Relaxed surfaces of LiSbCu (P63mc)

Miller indices refer to the conventional cell with roughly a = 4.3 Å, c = 6.8 Å. A slab's termination, or an adsorbate's site, needn't be the most stable one. Unless it was free, the lattice is the bulk crystal's, which may come from another functional.

A (0001) slab (4 Cu, 4 Li and 4 Sb atoms), relaxed in r2SCAN with the first 4 atoms held:
12
Lattice="4.3151 0 0 -2.1576 3.737 0 0 0 26.6228" pbc="T T F"
Sb 0 2.491 11.21
Li 0 0 12.778
Cu 0 2.491 13.845
Sb 2.158 1.246 14.562
Sb 2.158 1.246 7.579
Cu 0 2.491 8.571
Li 0 0 9.393
Cu 2.158 1.246 10.151
Li 0 0 16.114
Cu 2.158 1.246 17.29
Sb 0 2.491 17.967
Li 0 0 19.102

A (0001) slab (8 Cu, 8 Li and 8 Sb atoms), relaxed in r2SCAN with the first 10 atoms held:
24
Lattice="4.3151 0 0 0 7.474 0 0 0 27.6899" pbc="T T F"
Cu 2.158 1.246 11.56
Cu 0 4.983 11.56
Sb 0 2.491 12.277
Sb 2.158 6.228 12.277
Li 0 0 13.845
Li 2.158 3.737 13.845
Cu 0 2.491 14.912
Cu 2.158 6.228 14.912
Sb 2.158 1.246 15.629
Sb 0 4.983 15.629
Li 0 7.46 7.708
Sb 2.158 1.299 8.821
Sb 0 4.954 8.858
Cu 0 2.479 9.541
Cu 2.158 6.261 9.535
Li 2.158 3.746 10.512
Li 0 0 10.614
Li 2.158 3.682 17.073
Li 0 0.051 17.214
Cu 2.158 1.274 18.292
Cu 0 4.936 18.312
Sb 2.158 6.25 18.751
Sb 0 2.431 18.96
Li 2.158 3.753 19.996

A (10-12) slab (10 Cu, 10 Li and 10 Sb atoms), relaxed in r2SCAN with the first 8 atoms held:
30
Lattice="4.3151 0 0 0 10.0408 0 0 0 25.6277" pbc="T T F"
Sb 2.158 7.661 11.001
Cu 2.158 5.328 12.131
Sb 0 0.787 12.665
Li 2.158 2.761 13
Li 0 7.781 13
Cu 2.158 9.421 12.963
Sb 0 4.88 13.497
Cu 0 2.546 14.626
Sb 0 6.148 7.546
Li 2.158 8.328 7.808
Li 0 3.405 8.052
Sb 0 0.242 8.245
Cu 2.158 1.53 8.616
Cu 2.158 5.872 8.968
Cu 0 7.878 9.435
Cu 0 1.938 10.24
Sb 2.158 3.536 10.188
Li 0 5.51 10.59
Li 2.158 0.329 10.684
Sb 2.158 7.979 15.074
Li 0 0.015 15.359
Li 2.158 4.947 15.355
Cu 0 6.639 15.685
Sb 2.158 2.071 16.08
Cu 2.158 9.722 17.076
Li 0 1.804 17.819
Cu 2.158 3.929 17.779
Sb 0 5.108 17.799
Li 2.158 6.856 17.866
Sb 0 8.643 17.928

A (10-13) slab (24 Cu, 24 Li and 24 Sb atoms), relaxed in r2SCAN with the first 28 atoms held:
72
Lattice="8.6302 0 0 2.1576 13.063 0 0 0 25.7887" pbc="T T F"
Sb 2.158 6.245 10.909
Sb 6.473 6.245 10.909
Li 2.158 9.188 10.976
Li 6.473 9.188 10.976
Sb 2.158 12.242 11.229
Sb 6.473 12.242 11.229
Cu 4.315 10.805 11.253
Cu 8.63 10.805 11.253
Cu 2.158 3.739 11.572
Cu 6.473 3.739 11.572
Li 2.158 1.053 11.935
Li 6.473 1.053 11.935
Sb 4.315 3.038 12.827
Sb 8.63 3.038 12.827
Li 4.315 5.981 12.894
Li 8.63 5.981 12.894
Sb 4.315 9.035 13.147
Sb 8.63 9.035 13.147
Cu 2.158 7.598 13.171
Cu 6.473 7.598 13.171
Cu 4.315 0.532 13.49
Cu 8.63 0.532 13.49
Li 2.158 10.909 13.853
Li 6.473 10.909 13.853
Sb 4.315 12.894 14.746
Sb 8.63 12.894 14.746
Li 2.158 2.774 14.812
Li 6.473 2.774 14.812
Sb 8.629 5.738 7.161
Sb 4.314 5.455 7.283
Li 8.63 2.999 7.548
Li 2.143 7.679 7.97
Li 6.486 7.68 7.972
Cu 2.097 5.008 8.512
Cu 6.527 5.008 8.511
Sb 4.313 9.463 8.827
Sb 8.63 9.481 8.859
Sb 2.202 2.465 9.187
Sb 6.43 2.465 9.187
Cu 2.164 10.723 9.151
Cu 6.464 10.718 9.153
Li 4.328 12.647 9.213
Li 8.616 12.647 9.214
Cu 4.315 6.865 9.426
Cu 8.631 6.868 9.485
Li 4.315 4.303 10.041
Li 8.629 4.324 10.127
Cu 4.315 1.597 10.341
Cu 8.631 1.599 10.253
Sb 2.14 5.736 14.885
Sb 6.491 5.735 14.883
Cu 8.631 4.346 15.228
Cu 4.316 4.434 15.376
Cu 4.315 10.369 15.545
Cu 8.629 10.402 15.485
Li 4.311 7.718 15.569
Li 8.63 7.849 15.679
Li 2.159 12.418 16.541
Li 6.471 12.427 16.56
Cu 2.147 1.334 16.809
Cu 6.484 1.333 16.81
Sb 2.114 9.585 16.791
Sb 6.513 9.579 16.785
Sb 4.315 2.499 17.131
Sb 8.63 2.571 17.151
Cu 2.191 7.046 17.191
Cu 6.433 7.042 17.191
Sb 8.628 5.71 17.626
Sb 4.311 5.789 17.895
Li 4.314 8.76 18.196
Li 2.211 3.936 18.26
Li 6.416 3.94 18.254

A (11-23) slab (14 Cu, 14 Li and 14 Sb atoms), relaxed in r2SCAN with the first 15 atoms held:
42
Lattice="7.474 0 0 3.737 9.3194 0 0 0 24.868" pbc="T T F"
Sb 8.72 8.754 10.743
Cu 1.246 2.829 11.021
Li 7.474 5.972 11.056
Sb 6.228 3.345 11.519
Li 7.474 0.563 11.832
Cu 9.965 6.739 11.797
Sb 4.983 7.255 12.295
Cu 4.983 1.33 12.573
Li 3.737 4.473 12.608
Sb 2.491 1.846 13.071
Cu 6.228 5.241 13.349
Li 7.474 8.383 13.384
Sb 8.72 5.757 13.847
Cu 4.983 9.151 14.125
Li 7.474 2.975 14.16
Li 3.87 5.041 7.22
Sb 5.053 2.41 7.281
Li 3.785 0.01 8.097
Sb 6.06 6.317 8.296
Cu 2.833 2.763 8.442
Li 7.531 3.772 8.648
Cu 8.43 6.737 9.034
Sb 1.225 0.938 9.164
Cu 5.006 4.046 9.319
Cu 6.156 1.442 9.415
Li 3.731 7.596 9.548
Sb 2.531 4.883 9.911
Cu 6.23 8.163 10.138
Li 3.707 1.932 10.538
Li 3.632 7.048 14.678
Sb 6.167 0.4 14.765
Cu 2.416 3.726 14.959
Sb 4.908 4.145 15.342
Cu 8.625 7.606 15.711
Li 3.575 1.404 15.82
Cu 6.492 2.435 16.34
Li 7.144 5.333 16.282
Sb 6.17 8.144 16.294
Cu 4.711 6.228 16.848
Sb 2.29 5.597 17.053
Li 3.844 9.271 17.082
Sb 1.358 2.863 17.192
